Relaxed point defects in SrBaGeSi3 (Pnma)

Each is one defect in a periodic cell, named by the atoms that it adds and removes. Nearby atoms may have rearranged, and its site needn't be the most stable one. Unless it was free, the lattice is the bulk crystal's, which may come from another functional.

One interstitial Ge atom (Ba8Ge9Si24Sr8, charge +3, atomic moments summing to 0.4 μB), relaxed in r2SCAN:
49
Lattice="8.8011 -6.6573 0 8.8011 6.6573 0 0 0 11.3749" pbc="T T T"
Si 6.98 -1.618 0.304
Si 6.934 5.102 0.366
Ba 7.15 1.722 0.784
Ge 3.815 1.681 0.949
Ba 7.374 -4.913 1.019
Ge 12.482 1.771 1.163
Si 10.594 -3.717 1.58
Si 1.722 0.546 1.59
Si 10.394 0.529 1.69
Si 10.434 3.032 1.681
Sr 4.312 -1.588 2.232
Sr 13.112 -1.601 2.261
Sr 8.625 -1.743 3.079
Sr 8.718 5.204 3.336
Ge 8.775 1.677 3.663
Si 6.407 0.483 3.941
Si 6.176 -3.747 3.993
Si 14.991 0.518 4
Si 6.606 2.856 4.061
Ba 2.989 1.716 4.524
Ge 8.254 -4.893 4.685
Ba 11.966 1.803 4.675
Si 11.399 -1.598 5.136
Si 2.616 -1.581 5.227
Ge 8.655 0.176 5.699
Ge 9.22 -2.359 6.15
Si 6.499 1.6 6.058
Si 14.983 1.719 6.07
Ge 9.345 5.104 6.597
Ba 5.723 -1.645 6.714
Ba 14.604 -1.559 6.711
Si 10.995 -0.328 7.124
Si 11.357 -2.684 7.302
Si 2.609 -0.349 7.281
Si 11.412 3.922 7.318
Sr 8.825 -5.015 8
Sr 8.885 2.008 8.211
Sr 4.433 1.743 8.995
Sr 13.182 1.772 9.102
Si 6.961 -2.833 9.635
Si 6.99 -0.437 9.601
Si 15.727 -0.325 9.701
Si 6.881 3.947 9.67
Ge 4.906 -1.588 10.308
Ba 10.085 -1.591 10.276
Ba 10.112 5.129 10.25
Ge 13.642 -1.498 10.351
Si 10.58 -4.911 10.905
Si 10.409 1.77 11.062

One interstitial Ge atom (Ba8Ge9Si24Sr8, charge -1, atomic moments summing to 0.3 μB), loosely relaxed in r2SCAN:
49
Lattice="8.8011 -6.6573 0 8.8011 6.6573 0 0 0 11.3749" pbc="T T T"
Si 7.024 -1.738 0.372
Si 7.023 5.011 0.367
Ge 3.889 1.617 0.933
Ge 12.629 1.604 0.939
Ba 7.424 -5.02 1.001
Ba 7.448 1.633 0.986
Si 10.623 -3.825 1.533
Si 1.797 0.441 1.537
Si 10.552 0.415 1.592
Si 10.567 2.827 1.594
Sr 4.296 -1.697 2.244
Sr 13.107 -1.715 2.256
Sr 8.732 -1.88 3.229
Sr 8.706 5.119 3.201
Si 6.141 0.419 3.903
Si 6.174 2.842 3.905
Si 6.098 -3.813 3.952
Si 14.895 0.446 3.955
Ba 3.04 1.621 4.533
Ge 8.168 -5.023 4.62
Ba 11.703 1.631 4.587
Si 11.403 -1.79 5.223
Si 2.602 -1.607 5.223
Ge 8.29 0.41 5.162
Ge 8.275 2.948 5.264
Si 14.915 1.646 6.016
Si 6.231 1.618 6.05
Ge 9.371 -1.844 6.636
Ge 9.38 5.228 6.638
Ba 5.807 -1.696 6.691
Ba 14.633 -1.679 6.672
Si 11.585 -2.984 7.305
Si 11.408 -0.57 7.258
Si 2.81 -0.404 7.307
Si 11.36 3.843 7.267
Sr 8.924 -5.006 7.877
Sr 8.906 1.622 8.052
Sr 13.245 1.646 8.983
Sr 4.576 1.651 9.012
Si 7.013 -2.92 9.662
Si 7.04 -0.52 9.691
Si 15.837 -0.459 9.654
Si 7.027 3.799 9.683
Ba 10.176 -1.721 10.194
Ba 10.181 4.981 10.197
Ge 4.96 -1.702 10.344
Ge 13.764 -1.646 10.33
Si 10.649 -5.021 10.854
Si 10.575 1.627 10.902

One interstitial Ge atom (Ba8Ge9Si24Sr8, charge -3, atomic moments summing to 0.3 μB), loosely relaxed in r2SCAN:
49
Lattice="8.8011 -6.6573 0 8.8011 6.6573 0 0 0 11.3749" pbc="T T T"
Ge 3.961 0.499 0.249
Si 6.975 -1.733 0.427
Si 6.977 5.025 0.441
Ba 7.471 1.657 1.001
Ge 12.634 1.661 0.975
Ba 7.462 -4.971 1.1
Si 10.455 -3.684 1.743
Si 1.858 0.548 1.692
Si 10.575 0.458 1.674
Si 10.571 2.864 1.674
Sr 13.09 -1.705 2.368
Sr 4.286 -1.617 2.448
Ge 4.433 1.874 2.388
Sr 8.668 -1.648 3.35
Sr 8.713 5.038 3.36
Si 6.086 0.474 3.998
Si 6.22 2.935 4.025
Si 6.071 -3.786 4.085
Si 14.942 0.488 4.083
Ba 11.757 1.69 4.638
Ge 8.245 1.604 4.705
Ge 8.154 -4.899 4.768
Ba 2.684 1.734 4.87
Si 2.593 -1.659 5.31
Si 11.405 -1.553 5.283
Si 6.113 1.666 6.072
Si 14.903 1.662 6.167
Ge 9.322 -1.643 6.65
Ge 9.302 4.974 6.656
Ba 5.742 -1.644 6.781
Ba 14.53 -1.638 6.758
Si 11.414 -2.758 7.378
Si 2.552 -0.482 7.4
Si 11.339 -0.376 7.374
Si 11.349 3.783 7.396
Sr 8.771 1.654 8.01
Sr 8.874 -4.987 8.078
Sr 4.462 1.798 8.934
Sr 13.261 1.701 9.096
Si 7.182 -2.947 9.724
Si 6.898 -0.531 9.736
Si 15.817 -0.416 9.748
Si 7.022 3.843 9.734
Ge 4.929 -1.891 10.432
Ba 10.144 -1.665 10.365
Ge 13.729 -1.64 10.378
Ba 10.226 5.053 10.422
Si 10.66 -4.843 11.03
Si 10.556 1.674 10.971

One interstitial Si atom (Ba8Ge8Si25Sr8, charge +2), loosely relaxed in r2SCAN:
49
Lattice="8.8011 -6.6573 0 8.8011 6.6573 0 0 0 11.3749" pbc="T T T"
Ge 4.052 2.821 0.347
Si 6.988 5.053 0.423
Si 6.965 -1.559 0.482
Si 3.846 0.408 0.515
Ge 12.606 1.645 0.99
Ba 7.374 -5.01 1.149
Ba 7.402 1.721 1.113
Si 10.744 -3.935 1.659
Si 1.801 0.32 1.663
Si 10.544 0.45 1.67
Si 10.533 2.845 1.668
Sr 13.149 -1.488 2.447
Sr 4.333 -1.939 2.516
Sr 8.716 -1.661 3.432
Sr 8.674 4.943 3.434
Si 6.16 0.453 4.026
Si 6.141 2.861 4.036
Si 6.238 -3.81 4.105
Si 15.016 0.457 4.114
Ge 8.305 -5.018 4.699
Ba 3.071 1.635 4.698
Ba 11.813 1.632 4.651
Ge 8.233 1.667 4.662
Si 2.603 -1.683 5.288
Si 11.387 -1.695 5.31
Si 6.194 1.661 6.086
Si 15.06 1.665 6.154
Ge 9.33 -1.673 6.743
Ge 9.357 4.962 6.718
Ba 5.788 -1.654 6.759
Ba 14.577 -1.65 6.794
Si 11.443 3.763 7.337
Si 11.418 -2.864 7.369
Si 2.63 -0.496 7.356
Si 11.405 -0.464 7.354
Sr 8.927 -5.02 7.967
Sr 8.87 1.679 7.971
Sr 4.561 1.691 8.842
Sr 13.24 1.644 9.084
Si 15.898 -0.356 9.736
Si 6.973 3.874 9.743
Si 7.028 -0.412 9.77
Si 6.816 -2.818 9.87
Ba 10.204 -1.643 10.299
Ba 10.109 4.898 10.255
Ge 13.75 -1.497 10.369
Ge 4.83 -1.376 10.358
Si 10.676 -5.06 10.903
Si 10.534 1.643 10.98

One interstitial Si atom (Ba8Ge8Si25Sr8, charge +4), loosely relaxed in r2SCAN:
49
Lattice="8.8011 -6.6573 0 8.8011 6.6573 0 0 0 11.3749" pbc="T T T"
Si 4.239 3.191 0.133
Si 6.969 -1.708 0.4
Si 6.484 4.647 0.421
Ba 7.563 1.532 0.946
Ge 12.607 1.669 0.934
Ba 7.363 -4.99 1.104
Si 10.551 0.486 1.637
Si 2.159 0.6 1.572
Si 10.536 2.87 1.611
Si 10.912 -3.654 1.651
Ge 4.396 1.591 1.977
Sr 4.284 -1.849 2.28
Sr 13.012 -1.398 2.545
Sr 8.689 4.956 3.345
Sr 8.724 -1.673 3.404
Si 6.017 0.32 3.934
Si 5.967 2.813 3.897
Si 6.127 -3.789 4.042
Si 15.023 0.477 4.023
Ge 8.058 1.6 4.448
Ba 11.775 1.672 4.601
Ge 8.222 -4.911 4.699
Ba 2.751 1.666 4.854
Si 2.52 -1.696 5.264
Si 11.443 -1.641 5.356
Si 5.975 1.582 5.915
Si 14.972 1.639 6.088
Ba 14.609 -1.696 6.583
Ge 9.245 4.894 6.642
Ge 9.348 -1.65 6.745
Ba 5.694 -1.743 6.756
Si 2.478 -0.548 7.341
Si 11.327 3.72 7.304
Si 11.435 -2.824 7.421
Si 11.404 -0.402 7.37
Sr 8.767 1.605 7.868
Sr 8.812 -4.99 8.019
Sr 4.501 1.43 8.809
Sr 13.204 1.723 9.049
Si 6.774 3.653 9.65
Si 6.954 -2.936 9.722
Ge 13.318 -1.788 9.707
Si 6.961 -0.549 9.679
Si 15.474 -0.629 9.9
Ba 9.997 -1.619 10.305
Ba 10.16 4.946 10.26
Ge 4.897 -1.714 10.401
Si 10.994 -4.83 10.944
Si 10.55 1.652 10.922

One interstitial Si atom (Ba8Ge8Si25Sr8, charge -2), loosely relaxed in r2SCAN:
49
Lattice="8.8011 -6.6573 0 8.8011 6.6573 0 0 0 11.3749" pbc="T T T"
Si 7.113 5.049 0.417
Si 6.943 -1.637 0.452
Ge 12.66 1.543 1.04
Ge 3.903 1.788 0.984
Ba 7.43 -4.931 1.087
Ba 7.404 1.688 1.057
Si 10.449 -3.674 1.714
Si 10.451 0.396 1.712
Si 1.852 0.565 1.672
Si 10.623 2.812 1.66
Sr 13.105 -1.663 2.269
Sr 4.348 -1.622 2.458
Sr 8.649 -1.627 3.401
Sr 8.78 5.029 3.366
Si 15.015 0.463 4.041
Si 6.195 2.937 4.03
Si 6.185 -3.795 4.094
Si 6.219 0.537 4.095
Ba 3.053 1.719 4.607
Ba 11.847 1.664 4.599
Ge 8.259 -4.981 4.766
Ge 8.267 1.78 4.75
Si 2.646 -1.645 5.299
Si 11.369 -1.626 5.268
Si 14.986 1.62 6.147
Si 6.205 1.769 6.151
Ge 9.325 -1.658 6.713
Ba 5.777 -1.635 6.745
Ge 9.385 4.976 6.702
Ba 14.598 -1.64 6.784
Si 11.419 -2.83 7.329
Si 11.391 -0.438 7.329
Si 2.637 -0.445 7.368
Si 11.459 3.799 7.373
Sr 8.898 -4.952 8.032
Sr 8.898 1.662 8.059
Sr 13.293 1.553 9.002
Sr 4.521 1.811 8.969
Si 7.046 -2.832 9.664
Si 7.01 -0.374 9.656
Si 15.911 -0.409 9.725
Si 7.13 3.848 9.734
Ba 10.118 -1.646 10.323
Ge 13.851 -1.63 10.398
Ba 10.335 5.038 10.374
Si 10.634 -4.862 11.001
Ge 4.895 -2.824 10.956
Si 10.635 1.591 11
Si 5.019 -0.338 11.051

One interstitial Si atom (Ba8Ge8Si25Sr8, charge +1, atomic moments summing to 0.4 μB), loosely relaxed in r2SCAN:
49
Lattice="8.8011 -6.6573 0 8.8011 6.6573 0 0 0 11.3749" pbc="T T T"
Ge 3.943 2.881 0.346
Si 7.006 5.056 0.417
Si 7.014 -1.671 0.457
Si 3.801 0.476 0.558
Ge 12.588 1.669 1.012
Ba 7.369 -5 1.116
Ba 7.354 1.682 1.078
Si 10.644 -3.894 1.665
Si 1.743 0.363 1.697
Si 10.53 0.447 1.67
Si 10.507 2.845 1.676
Sr 13.149 -1.479 2.421
Sr 4.327 -1.903 2.468
Sr 8.707 -1.665 3.414
Sr 8.668 4.949 3.416
Si 6.162 0.449 4.031
Si 6.141 2.859 4.037
Si 6.222 -3.805 4.103
Si 15.015 0.461 4.11
Ba 11.823 1.637 4.644
Ge 8.295 -5.006 4.703
Ba 3.067 1.641 4.678
Ge 8.23 1.669 4.669
Si 2.608 -1.689 5.274
Si 11.408 -1.68 5.288
Si 6.186 1.657 6.091
Si 15.05 1.666 6.154
Ge 9.352 -1.673 6.714
Ge 9.356 4.973 6.7
Ba 5.782 -1.667 6.79
Ba 14.578 -1.647 6.808
Si 11.439 -2.861 7.349
Si 2.629 -0.497 7.34
Si 11.422 -0.459 7.343
Si 11.435 3.762 7.328
Sr 8.936 -4.996 7.985
Sr 8.858 1.663 7.989
Sr 4.549 1.661 8.892
Sr 13.284 1.679 9.118
Si 15.971 -0.363 9.721
Si 6.971 3.874 9.742
Si 7.008 -2.874 9.764
Si 7 -0.468 9.774
Ba 10.205 -1.658 10.303
Ba 10.162 4.911 10.271
Ge 13.777 -1.436 10.363
Ge 4.882 -1.525 10.523
Si 10.628 -5.052 10.92
Si 10.531 1.646 10.986

One interstitial Si atom (Ba8Ge8Si25Sr8, charge +3, atomic moments summing to 0.4 μB), loosely relaxed in r2SCAN:
49
Lattice="8.8011 -6.6573 0 8.8011 6.6573 0 0 0 11.3749" pbc="T T T"
Si 4.233 3.197 0.122
Si 6.964 -1.706 0.399
Si 6.518 4.696 0.415
Ge 12.617 1.666 0.942
Ba 7.542 1.567 0.965
Ba 7.392 -5.014 1.088
Si 10.559 0.48 1.636
Si 2.066 0.554 1.571
Si 10.545 2.867 1.617
Si 10.897 -3.683 1.652
Ge 4.374 1.566 1.953
Sr 4.286 -1.809 2.29
Sr 13.026 -1.448 2.543
Sr 8.703 4.975 3.33
Sr 8.72 -1.675 3.387
Si 6.041 0.336 3.949
Si 6.001 2.807 3.899
Si 6.133 -3.789 4.03
Si 15.022 0.48 4.023
Ge 8.093 1.603 4.497
Ba 11.771 1.668 4.606
Ge 8.224 -4.913 4.707
Ba 2.769 1.656 4.845
Si 2.53 -1.711 5.271
Si 11.415 -1.642 5.338
Si 6.012 1.589 5.943
Si 14.965 1.654 6.083
Ba 14.604 -1.691 6.581
Ge 9.249 4.888 6.637
Ba 5.698 -1.734 6.749
Ge 9.324 -1.661 6.716
Si 2.475 -0.546 7.343
Si 11.328 3.724 7.323
Si 11.412 -2.825 7.413
Si 11.384 -0.415 7.364
Sr 8.769 1.607 7.886
Sr 8.797 -5.015 8.031
Sr 4.489 1.47 8.812
Sr 13.202 1.694 9.044
Si 6.784 3.679 9.646
Si 6.955 -2.93 9.719
Ge 13.322 -1.758 9.701
Si 6.954 -0.54 9.684
Si 15.529 -0.597 9.869
Ba 10.011 -1.636 10.305
Ba 10.132 4.957 10.277
Ge 4.892 -1.718 10.395
Si 10.556 1.654 10.926
Si 10.96 -4.877 10.955

One interstitial Si atom (Ba8Ge8Si25Sr8, charge -1, atomic moments summing to 0.3 μB), loosely relaxed in r2SCAN:
49
Lattice="8.8011 -6.6573 0 8.8011 6.6573 0 0 0 11.3749" pbc="T T T"
Si 7.099 5.038 0.418
Si 6.976 -1.63 0.468
Ge 12.65 1.536 1.038
Ge 3.888 1.798 0.975
Ba 7.421 -4.953 1.096
Ba 7.404 1.717 1.084
Si 10.446 -3.676 1.702
Si 10.441 0.405 1.705
Si 1.844 0.565 1.664
Si 10.622 2.821 1.664
Sr 13.095 -1.657 2.262
Sr 4.317 -1.627 2.454
Sr 8.657 -1.629 3.408
Sr 8.773 5.032 3.383
Si 6.175 -3.787 4.092
Si 6.202 0.529 4.089
Si 15 0.469 4.059
Si 6.187 2.929 4.058
Ba 3.042 1.716 4.591
Ba 11.844 1.665 4.593
Ge 8.255 -4.972 4.744
Ge 8.262 1.747 4.736
Si 2.645 -1.639 5.304
Si 11.369 -1.633 5.264
Si 14.992 1.649 6.146
Si 6.202 1.745 6.147
Ge 9.329 -1.654 6.715
Ge 9.39 4.993 6.715
Ba 5.77 -1.632 6.76
Ba 14.595 -1.632 6.782
Si 11.421 -2.83 7.322
Si 11.397 -0.437 7.317
Si 2.65 -0.437 7.368
Si 11.468 3.808 7.369
Sr 8.915 -4.961 8.02
Sr 8.92 1.685 8.034
Sr 13.289 1.524 9.016
Sr 4.515 1.844 8.983
Si 7.059 -2.825 9.687
Si 7.042 -0.397 9.686
Si 15.912 -0.419 9.733
Si 7.128 3.838 9.733
Ba 10.176 -1.642 10.319
Ge 13.848 -1.641 10.389
Ba 10.321 5.032 10.366
Si 10.618 -4.88 10.994
Ge 4.913 -2.822 10.955
Si 5.038 -0.361 11.018
Si 10.619 1.609 11

Ba in place of one Ge atom (Ba9Ge7Si24Sr8, charge +2, atomic moments summing to 0.7 μB), loosely relaxed in r2SCAN:
48
Lattice="8.8011 -6.6573 0 8.8011 6.6573 0 0 0 11.3749" pbc="T T T"
Si 6.941 -1.518 0.493
Si 6.96 4.834 0.481
Ba 4.74 1.645 0.778
Ge 12.813 1.631 0.956
Ba 7.369 -4.999 1.098
Ba 7.997 1.669 1.166
Si 10.603 -3.825 1.614
Si 10.778 0.443 1.634
Si 1.804 0.466 1.615
Si 10.792 2.844 1.637
Sr 4.304 -1.851 2.437
Sr 13.116 -1.512 2.435
Sr 8.727 -1.686 3.382
Sr 8.729 4.994 3.382
Si 6.104 0.435 3.893
Si 6.094 2.857 3.894
Si 6.198 -3.803 4.082
Si 15.014 0.455 4.084
Ge 8.167 1.652 4.594
Ge 8.272 -4.985 4.703
Ba 2.904 1.645 4.673
Ba 11.819 1.642 4.669
Si 2.581 -1.72 5.283
Si 11.388 -1.644 5.284
Si 6.098 1.647 5.943
Si 15.011 1.656 6.131
Ge 9.307 -1.594 6.659
Ge 9.301 4.861 6.658
Ba 5.747 -1.659 6.765
Ba 14.547 -1.687 6.762
Si 11.329 -2.847 7.325
Si 2.505 -0.509 7.318
Si 11.406 -0.456 7.358
Si 11.414 3.755 7.358
Sr 8.843 1.643 7.938
Sr 8.806 -5.001 8.043
Sr 4.363 1.649 8.666
Sr 13.314 1.655 9.039
Si 6.873 -2.729 9.813
Si 15.688 -0.614 9.801
Si 6.942 -0.319 9.79
Si 6.949 3.633 9.778
Ba 10.131 -1.679 10.282
Ba 10.13 4.965 10.281
Ge 13.656 -1.85 10.476
Ge 4.841 -1.489 10.476
Si 10.76 1.646 10.937
Si 10.471 -5.009 10.955

Ba in place of one Ge atom (Ba9Ge7Si24Sr8, charge +1, atomic moments summing to 0.3 μB), loosely relaxed in r2SCAN:
48
Lattice="8.8011 -6.6573 0 8.8011 6.6573 0 0 0 11.3749" pbc="T T T"
Si 6.932 -1.523 0.486
Si 6.945 4.842 0.47
Ba 4.741 1.649 0.774
Ge 12.828 1.637 0.956
Ba 7.463 -5.004 1.071
Ba 7.984 1.67 1.153
Si 10.606 -3.828 1.628
Si 10.787 0.445 1.631
Si 1.821 0.461 1.628
Si 10.797 2.845 1.635
Sr 4.295 -1.833 2.427
Sr 13.106 -1.528 2.43
Sr 8.735 -1.71 3.354
Sr 8.735 5.028 3.359
Si 6.106 0.438 3.908
Si 6.1 2.857 3.9
Si 6.189 -3.801 4.087
Si 15.004 0.462 4.087
Ba 2.883 1.635 4.639
Ge 8.172 1.653 4.604
Ge 8.255 -4.979 4.738
Ba 11.823 1.639 4.671
Si 2.575 -1.729 5.28
Si 11.376 -1.64 5.275
Si 6.1 1.653 5.957
Si 14.984 1.661 6.146
Ge 9.295 -1.612 6.646
Ge 9.295 4.86 6.653
Ba 5.741 -1.665 6.774
Ba 14.536 -1.68 6.767
Si 11.326 -2.85 7.312
Si 2.501 -0.507 7.308
Si 11.385 -0.461 7.357
Si 11.404 3.758 7.365
Sr 8.843 1.643 7.949
Sr 8.806 -5.004 8.081
Sr 4.341 1.648 8.71
Sr 13.315 1.65 9.042
Si 6.87 -2.747 9.816
Si 15.686 -0.593 9.799
Si 6.951 -0.335 9.778
Si 6.951 3.652 9.765
Ba 10.141 -1.732 10.31
Ba 10.142 5.011 10.308
Ge 13.647 -1.852 10.456
Ge 4.837 -1.48 10.455
Si 10.517 -5.014 10.936
Si 10.769 1.645 10.935

Ba in place of one Si atom (Ba9Ge8Si23Sr8, charge +2, atomic moments summing to 0.8 μB), loosely relaxed in r2SCAN:
48
Lattice="8.8011 -6.6573 0 8.8011 6.6573 0 0 0 11.3749" pbc="T T T"
Si 7.161 -1.729 0.43
Si 7.16 5.055 0.422
Ge 3.784 1.653 0.878
Ge 12.553 1.628 0.996
Ba 7.38 1.668 1.114
Ba 7.075 -4.991 1.151
Si 10.599 -3.83 1.738
Si 1.799 0.477 1.736
Si 10.505 0.459 1.726
Si 10.525 2.842 1.727
Sr 13.094 -1.746 2.285
Sr 4.291 -1.603 2.286
Sr 8.709 -1.72 3.431
Sr 8.715 5.043 3.43
Si 5.971 -3.774 3.977
Si 14.784 0.442 3.984
Si 6.183 0.454 4.059
Si 6.182 2.871 4.066
Ge 8.068 -4.981 4.403
Ba 3.087 1.651 4.701
Ge 8.245 1.664 4.698
Ba 11.682 1.651 4.673
Si 11.442 -1.747 5.358
Si 2.624 -1.606 5.363
Si 14.798 1.672 5.987
Si 6.192 1.658 6.115
Ge 9.343 -1.691 6.725
Ge 9.336 4.969 6.728
Ba 5.749 -1.66 6.792
Ba 14.551 -1.656 6.787
Sr 8.678 -5.017 7.345
Si 11.402 -0.508 7.395
Si 11.41 3.81 7.396
Si 11.383 -2.92 7.475
Si 2.569 -0.439 7.486
Sr 8.885 1.647 7.996
Sr 4.801 1.664 9.051
Sr 13.277 1.669 9.097
Si 7.237 -2.926 9.699
Si 16.057 -0.405 9.692
Si 7.1 3.863 9.74
Si 7.105 -0.535 9.752
Ba 9.993 -4.995 10.179
Ge 5.101 -1.851 10.426
Ba 10.318 -1.477 10.414
Ge 13.909 -1.443 10.413
Ba 10.311 4.777 10.417
Si 10.469 1.65 11.019

Ba in place of one Si atom (Ba9Ge8Si23Sr8, charge +4), loosely relaxed in r2SCAN:
48
Lattice="8.8011 -6.6573 0 8.8011 6.6573 0 0 0 11.3749" pbc="T T T"
Si 7.243 -1.719 0.424
Si 7.224 5.078 0.42
Ge 12.551 1.617 1.003
Ba 7.403 1.683 1.077
Ba 7.043 -4.977 1.158
Ge 3.856 1.663 1.155
Si 10.493 0.477 1.743
Si 10.524 2.857 1.73
Si 10.627 -3.819 1.819
Si 1.814 0.498 1.813
Sr 4.313 -1.65 2.276
Sr 13.112 -1.662 2.297
Sr 8.692 -1.693 3.462
Sr 8.71 5.049 3.451
Si 5.974 -3.756 3.99
Si 6.136 0.447 4.022
Si 14.8 0.453 3.999
Si 6.134 2.901 4.034
Ge 8.07 -4.956 4.405
Ge 8.21 1.678 4.584
Ba 11.694 1.658 4.676
Ba 3.041 1.639 4.808
Si 11.508 -1.782 5.391
Si 2.653 -1.602 5.374
Si 14.797 1.693 5.996
Si 6.148 1.667 6.056
Ba 5.775 -1.666 6.784
Ge 9.366 -1.73 6.802
Ba 14.606 -1.632 6.785
Ge 9.354 4.992 6.764
Sr 8.677 -5.053 7.339
Si 11.423 -0.501 7.381
Si 11.428 3.796 7.385
Si 11.424 -2.934 7.514
Si 2.592 -0.449 7.511
Sr 8.889 1.658 7.96
Sr 4.865 1.669 9.021
Sr 13.298 1.683 9.098
Si 7.304 -2.932 9.697
Si 7.159 -0.536 9.746
Si 16.113 -0.384 9.698
Si 7.141 3.876 9.749
Ba 10.034 -4.962 10.159
Ge 5.167 -1.887 10.424
Ba 10.378 -1.415 10.409
Ge 13.953 -1.392 10.404
Ba 10.363 4.751 10.397
Si 10.467 1.663 11.029

Ba in place of one Si atom (Ba9Ge8Si23Sr8, charge +3, atomic moments summing to 0.3 μB), loosely relaxed in r2SCAN:
48
Lattice="8.8011 -6.6573 0 8.8011 6.6573 0 0 0 11.3749" pbc="T T T"
Si 7.168 -1.727 0.424
Si 7.176 5.055 0.418
Ge 12.548 1.625 1.011
Ba 7.058 -4.993 1.147
Ba 7.404 1.671 1.075
Ge 3.886 1.611 1.17
Si 10.65 -3.817 1.73
Si 1.849 0.459 1.738
Si 10.495 0.464 1.728
Si 10.519 2.847 1.728
Sr 4.3 -1.666 2.284
Sr 13.103 -1.688 2.284
Sr 8.7 -1.716 3.433
Sr 8.704 5.033 3.431
Si 5.981 -3.777 3.983
Si 6.128 0.433 4.022
Si 14.792 0.441 3.985
Si 6.137 2.886 4.035
Ge 8.076 -4.989 4.401
Ge 8.198 1.641 4.603
Ba 11.681 1.651 4.67
Ba 3.027 1.646 4.765
Si 11.448 -1.753 5.37
Si 2.632 -1.6 5.365
Si 14.801 1.669 5.989
Si 6.132 1.655 6.057
Ge 9.339 -1.672 6.731
Ge 9.337 4.978 6.725
Ba 5.751 -1.669 6.782
Ba 14.559 -1.649 6.784
Sr 8.664 -5.023 7.345
Si 11.407 -0.498 7.394
Si 11.406 3.8 7.386
Si 11.377 -2.908 7.5
Si 2.571 -0.449 7.501
Sr 8.863 1.648 7.965
Sr 4.844 1.666 9.01
Sr 13.282 1.675 9.102
Si 7.246 -2.924 9.69
Si 7.108 -0.537 9.741
Si 16.067 -0.401 9.689
Si 7.105 3.868 9.732
Ba 9.973 -4.972 10.191
Ge 5.105 -1.862 10.422
Ba 10.309 -1.427 10.393
Ge 13.918 -1.425 10.419
Ba 10.298 4.747 10.39
Si 10.471 1.66 11.023

Ba in place of one Si atom (Ba9Ge8Si23Sr8, charge +1, atomic moments summing to 0.4 μB), loosely relaxed in r2SCAN:
48
Lattice="8.8011 -6.6573 0 8.8011 6.6573 0 0 0 11.3749" pbc="T T T"
Si 7.123 -1.727 0.425
Si 7.135 5.044 0.419
Ge 3.796 1.622 0.907
Ge 12.573 1.629 0.998
Ba 7.383 1.664 1.116
Ba 7.146 -4.99 1.166
Si 10.619 -3.798 1.72
Si 1.836 0.431 1.717
Si 10.524 0.459 1.721
Si 10.54 2.843 1.719
Sr 13.074 -1.774 2.295
Sr 4.277 -1.595 2.307
Sr 8.761 -1.752 3.402
Sr 8.75 5.065 3.4
Si 5.995 -3.781 3.987
Si 14.803 0.439 3.988
Si 6.194 0.452 4.059
Si 6.194 2.871 4.067
Ge 8.091 -4.988 4.433
Ba 3.059 1.656 4.629
Ge 8.251 1.663 4.714
Ba 11.689 1.659 4.674
Si 11.446 -1.701 5.352
Si 2.631 -1.629 5.352
Si 14.818 1.662 6
Si 6.187 1.656 6.114
Ge 9.343 -1.657 6.692
Ge 9.34 4.946 6.709
Ba 5.747 -1.661 6.788
Ba 14.548 -1.656 6.781
Sr 8.696 -5.007 7.397
Si 11.398 -0.494 7.417
Si 11.415 3.806 7.406
Si 11.372 -2.9 7.457
Si 2.568 -0.443 7.462
Sr 8.881 1.65 8.007
Sr 4.771 1.667 9.057
Sr 13.278 1.671 9.097
Si 7.199 -2.918 9.693
Si 7.082 -0.526 9.748
Si 16.02 -0.408 9.687
Si 7.074 3.859 9.733
Ba 9.958 -4.998 10.27
Ge 5.065 -1.816 10.42
Ba 10.288 -1.506 10.414
Ge 13.881 -1.459 10.424
Ba 10.284 4.804 10.407
Si 10.491 1.652 11.014

Sr in place of one Ge atom (Ba8Ge7Si24Sr9, charge +2, atomic moments summing to 0.6 μB), loosely relaxed in r2SCAN:
48
Lattice="8.8011 -6.6573 0 8.8011 6.6573 0 0 0 11.3749" pbc="T T T"
Si 6.949 -1.503 0.503
Si 6.975 4.834 0.485
Sr 4.67 1.62 0.856
Ge 12.796 1.635 0.954
Ba 7.4 -4.995 1.102
Ba 7.947 1.674 1.132
Si 10.665 -3.821 1.613
Si 10.754 0.444 1.628
Si 1.855 0.464 1.614
Si 10.767 2.844 1.631
Sr 4.302 -1.863 2.434
Sr 13.116 -1.505 2.428
Sr 8.735 -1.681 3.377
Sr 8.737 4.99 3.382
Si 6.094 0.432 3.867
Si 6.088 2.859 3.866
Si 6.208 -3.802 4.079
Si 15.019 0.456 4.08
Ge 8.157 1.645 4.567
Ge 8.278 -4.989 4.707
Ba 2.904 1.647 4.676
Ba 11.819 1.644 4.661
Si 2.582 -1.717 5.284
Si 11.39 -1.642 5.284
Si 6.084 1.648 5.916
Si 15.015 1.658 6.129
Ge 9.308 -1.595 6.655
Ge 9.304 4.869 6.661
Ba 5.746 -1.653 6.763
Ba 14.548 -1.684 6.758
Si 11.331 -2.844 7.326
Si 2.512 -0.507 7.321
Si 11.405 -0.452 7.356
Si 11.415 3.757 7.358
Sr 8.845 1.647 7.917
Sr 8.812 -4.999 8.045
Sr 4.377 1.654 8.684
Sr 13.304 1.66 9.038
Si 6.835 -2.708 9.827
Si 15.65 -0.623 9.809
Si 6.958 -0.302 9.795
Si 6.967 3.628 9.78
Ba 10.13 -1.677 10.281
Ba 10.133 4.968 10.278
Ge 13.653 -1.926 10.514
Ge 4.836 -1.41 10.509
Si 10.745 1.647 10.931
Si 10.549 -5.007 10.951
